Relaxed point defects in Ca2PtZn2As3 (P63/mmc)

Each is one defect in a periodic cell, named by the atoms that it adds and removes. Nearby atoms may have rearranged, and its site needn't be the most stable one. Unless it was free, the lattice is the bulk crystal's, which may come from another functional.

One Ca vacancy (As24Ca15Pt8Zn16), relaxed in r2SCAN:
63
Lattice="-8.3645 0 0 4.1822 -7.2438 0 0 0 22.3919" pbc="T T T"
Zn -2.021 -1.167 0.974
Zn -4.124 -4.888 1.114
Zn -0.036 -4.85 1.081
Zn -6.295 -1.128 1.114
As 2.112 -6.017 1.703
As -4.171 -2.408 1.679
As 0.028 -2.406 1.703
As -2.121 -6.054 2.122
Ca -6.268 -3.619 3.524
Ca -2.042 -3.349 3.502
Ca -3.921 -0.094 3.502
Pt -2.208 -6.104 4.67
Pt 2.065 -5.958 5.625
As -4.128 -4.856 5.575
As -0.146 -4.914 5.579
Pt 0.055 -2.476 5.625
As -6.269 -1.148 5.575
Pt -4.183 -2.415 5.666
As -2.055 -1.187 5.671
Ca -4.167 -7.235 7.638
Ca 0.007 -7.234 7.691
Ca -2.079 -3.621 7.691
Ca 2.086 -3.625 7.675
As -2.09 -6.036 9.483
As 2.1 -6.036 9.52
As -4.181 -2.414 9.526
As 0.005 -2.407 9.52
Zn -4.178 -4.829 10.275
Zn 0.004 -4.827 10.27
Zn -6.271 -1.204 10.275
Zn -2.088 -1.206 10.275
Zn -2.093 -6.038 12.111
Zn 2.091 -6.039 12.107
Zn -4.184 -2.416 12.112
Zn -0.002 -2.414 12.107
As -4.181 -4.833 12.864
As -0.004 -4.832 12.857
As -6.276 -1.205 12.864
As -2.093 -1.209 12.868
Ca -2.095 -3.626 14.713
Ca 2.086 -3.625 14.719
Ca -4.187 -0.002 14.713
Ca -0.004 -0.003 14.715
As -2.099 -6.041 16.791
As 2.083 -6.039 16.835
Pt -0.008 -4.834 16.85
As -4.193 -2.421 16.822
As -0.006 -2.42 16.835
Pt -2.1 -1.213 16.807
Pt -4.19 -4.835 16.856
Pt -6.282 -1.211 16.856
Ca -2.106 -3.608 18.92
Ca -4.178 -0.02 18.92
Ca -0.022 -0.013 18.928
Ca 2.078 -3.63 18.955
As -0.048 -4.857 20.825
As -2.09 -1.207 20.752
As -4.187 -4.84 20.864
As -6.284 -1.206 20.864
Zn -2.117 -6.052 21.318
Zn -4.153 -2.398 21.544
Zn 2.055 -6.052 21.576
Zn -0.031 -2.439 21.576
